Relaxed structures: F-43m ZnSe(110) on P63/mmc CuScO2(11-20)

3 cells of ZnSe(110) on 1 of CuScO2(11-20), with [001] along [1-100]; the film is strained by −1.4% and −5.0% in the plane and +2.1% along its normal. The learned potential PET-MAD placed the film on the substrate, for up to three pairs of terminations. DFT then relaxed up to 6 Å on each side of the interface, with the rest of the substrate held and the rest of the film rigid, and the same atoms of each slab alone.

The interface (24 Cu, 48 O, 24 Sc, 30 Se and 30 Zn atoms), relaxed in r2SCAN+rVV10:
156
Lattice="5.5636 0 0 0 11.3781 0 0 0 51.2" pbc="T T F"
O 1.075 1.029 6.531
O 1.072 4.646 6.54
O 4.488 6.72 6.534
O 4.487 10.335 6.54
Cu 1.067 2.837 6.671
Sc 2.779 5.684 6.65
Cu 4.499 8.527 6.674
Sc 2.78 11.372 6.65
Sc 5.561 5.685 7.964
Sc 5.562 11.375 7.962
O 3.709 1.027 8.079
Cu 3.661 2.841 8.133
O 3.707 4.657 8.085
O 1.852 6.717 8.081
Cu 1.897 8.531 8.134
O 1.853 10.347 8.085
Cu 0.94 2.843 9.65
Cu 4.628 8.533 9.649
Sc 2.781 0.001 9.72
O 0.929 1.013 9.669
O 0.928 4.675 9.672
Sc 2.781 5.688 9.72
O 4.634 6.702 9.67
O 4.635 10.365 9.67
Sc 0 0 11.264
O 3.709 1.02 11.264
Cu 3.709 2.845 11.264
O 3.709 4.669 11.264
Sc 0 5.689 11.264
O 1.855 6.709 11.264
Cu 1.855 8.534 11.264
O 1.855 10.358 11.264
Sc 2.782 0 12.87
O 0.927 1.02 12.87
Cu 0.927 2.845 12.87
O 0.927 4.669 12.87
Sc 2.782 5.689 12.87
O 4.636 6.709 12.87
Cu 4.636 8.534 12.87
O 4.636 10.358 12.87
Sc 0 0 14.476
O 3.709 1.02 14.476
Cu 3.709 2.845 14.476
O 3.709 4.669 14.476
Sc 0 5.689 14.476
O 1.855 6.709 14.476
Cu 1.855 8.534 14.476
O 1.855 10.358 14.476
Sc 2.782 0 16.082
O 0.927 1.02 16.082
Cu 0.927 2.845 16.082
O 0.927 4.669 16.082
Sc 2.782 5.689 16.082
O 4.636 6.709 16.082
Cu 4.636 8.534 16.082
O 4.636 10.358 16.082
Sc 0 0 17.688
O 3.709 1.02 17.688
Cu 3.709 2.845 17.688
O 3.709 4.669 17.688
Sc 0 5.689 17.688
O 1.855 6.709 17.688
Cu 1.855 8.534 17.688
O 1.855 10.358 17.688
Sc 2.782 0.003 19.301
O 0.927 1.025 19.283
Cu 0.928 2.844 19.287
O 0.928 4.664 19.283
Sc 2.783 5.686 19.301
O 4.637 6.711 19.288
Cu 4.644 8.533 19.292
O 4.636 10.355 19.288
Sc 5.561 0.012 20.858
O 3.709 1.013 20.897
O 3.712 4.674 20.896
Sc 5.563 5.676 20.858
O 1.845 6.711 20.878
Cu 1.831 8.532 20.859
O 1.842 10.353 20.875
Cu 3.695 2.843 20.955
Cu 0.974 2.844 22.415
Cu 4.666 8.534 22.429
O 0.93 1.03 22.478
O 0.931 4.659 22.481
O 4.652 6.716 22.495
O 4.652 10.352 22.495
Sc 2.769 5.719 22.558
Sc 2.766 11.338 22.556
Cu 3.657 2.838 23.71
Sc 0.022 5.707 23.972
O 1.747 6.748 23.99
O 1.738 10.316 23.987
Sc 0.02 11.368 23.975
O 3.702 1.019 24.055
O 3.715 4.657 24.051
Cu 1.822 8.532 24.068
Zn 3.675 1.047 26.111
Se 5.377 2.811 26.055
Zn 3.689 4.588 26.107
Zn 3.281 8.503 26.18
Se 4.857 6.7 26.317
Se 4.851 10.311 26.297
Se 2.24 0.931 28.103
Se 2.246 4.692 28.1
Zn 0.75 2.814 28.246
Zn 0.725 6.558 28.247
Zn 0.712 10.446 28.233
Se 2.104 8.505 28.264
Zn 3.491 0.92 30.196
Se 4.978 2.812 30.241
Zn 3.492 4.703 30.196
Zn 3.536 8.503 30.229
Se 4.973 6.585 30.265
Se 4.975 10.418 30.263
Se 2.209 0.916 32.269
Zn 0.745 2.812 32.269
Se 2.209 4.708 32.269
Zn 0.745 6.605 32.269
Se 2.209 8.501 32.269
Zn 0.745 10.398 32.269
Zn 3.527 0.916 34.307
Se 4.99 2.812 34.307
Zn 3.527 4.708 34.307
Se 4.99 6.605 34.307
Zn 3.527 8.501 34.307
Se 4.99 10.398 34.307
Se 2.209 0.916 36.345
Zn 0.745 2.812 36.345
Se 2.209 4.708 36.345
Zn 0.745 6.605 36.345
Se 2.209 8.501 36.345
Zn 0.745 10.398 36.345
Zn 3.527 0.916 38.383
Se 4.99 2.812 38.383
Zn 3.527 4.708 38.383
Se 4.99 6.605 38.383
Zn 3.527 8.501 38.383
Se 4.99 10.398 38.383
Se 2.233 0.92 40.445
Zn 0.763 2.817 40.385
Se 2.233 4.713 40.445
Zn 0.763 6.609 40.385
Se 2.233 8.505 40.445
Zn 0.763 10.402 40.385
Se 4.981 2.819 42.408
Se 4.981 6.612 42.408
Se 4.981 10.405 42.408
Zn 3.5 0.923 42.56
Zn 3.5 4.716 42.56
Zn 3.5 8.509 42.56
Zn 1.16 2.819 44.005
Zn 1.16 6.612 44.005
Zn 1.16 10.404 44.005
Se 2.349 0.922 44.688
Se 2.349 4.715 44.688
Se 2.349 8.508 44.688

The strained slab of F-43m ZnSe(110) alone (30 Se and 30 Zn atoms), relaxed in r2SCAN+rVV10:
60
Lattice="5.5636 0 0 0 11.3781 0 0 0 32" pbc="T T F"
Se 5.134 2.81 6.637
Se 5.134 6.603 6.637
Se 5.134 10.396 6.636
Zn 3.945 0.914 7.322
Zn 3.945 4.707 7.322
Zn 3.945 8.499 7.321
Zn 0.721 2.811 8.766
Zn 0.721 6.603 8.766
Zn 0.721 10.396 8.766
Se 2.202 0.914 8.919
Se 2.202 4.707 8.919
Se 2.202 8.499 8.919
Zn 3.547 0.912 10.942
Se 5.019 2.808 10.883
Zn 3.548 4.704 10.942
Se 5.018 6.6 10.883
Zn 3.547 8.497 10.942
Se 5.018 10.393 10.883
Se 2.21 0.907 12.945
Zn 0.747 2.803 12.945
Se 2.21 4.7 12.945
Zn 0.747 6.596 12.945
Se 2.21 8.492 12.945
Zn 0.747 10.389 12.945
Zn 3.528 0.907 14.983
Se 4.992 2.803 14.983
Zn 3.528 4.7 14.983
Se 4.992 6.596 14.983
Zn 3.528 8.492 14.983
Se 4.992 10.389 14.983
Se 2.21 0.907 17.021
Zn 0.747 2.803 17.021
Se 2.21 4.7 17.021
Zn 0.747 6.596 17.021
Se 2.21 8.492 17.021
Zn 0.747 10.389 17.021
Zn 3.528 0.907 19.059
Se 4.992 2.803 19.059
Zn 3.528 4.7 19.059
Se 4.992 6.596 19.059
Zn 3.528 8.492 19.059
Se 4.992 10.389 19.059
Se 2.235 0.911 21.121
Zn 0.764 2.808 21.061
Se 2.235 4.704 21.121
Zn 0.764 6.601 21.061
Se 2.235 8.497 21.121
Zn 0.764 10.393 21.061
Se 4.982 2.811 23.084
Se 4.982 6.603 23.084
Se 4.982 10.396 23.084
Zn 3.501 0.914 23.236
Zn 3.501 4.707 23.236
Zn 3.501 8.5 23.236
Zn 1.161 2.81 24.681
Zn 1.161 6.603 24.681
Zn 1.161 10.395 24.681
Se 2.35 0.913 25.364
Se 2.35 4.706 25.364
Se 2.35 8.499 25.364
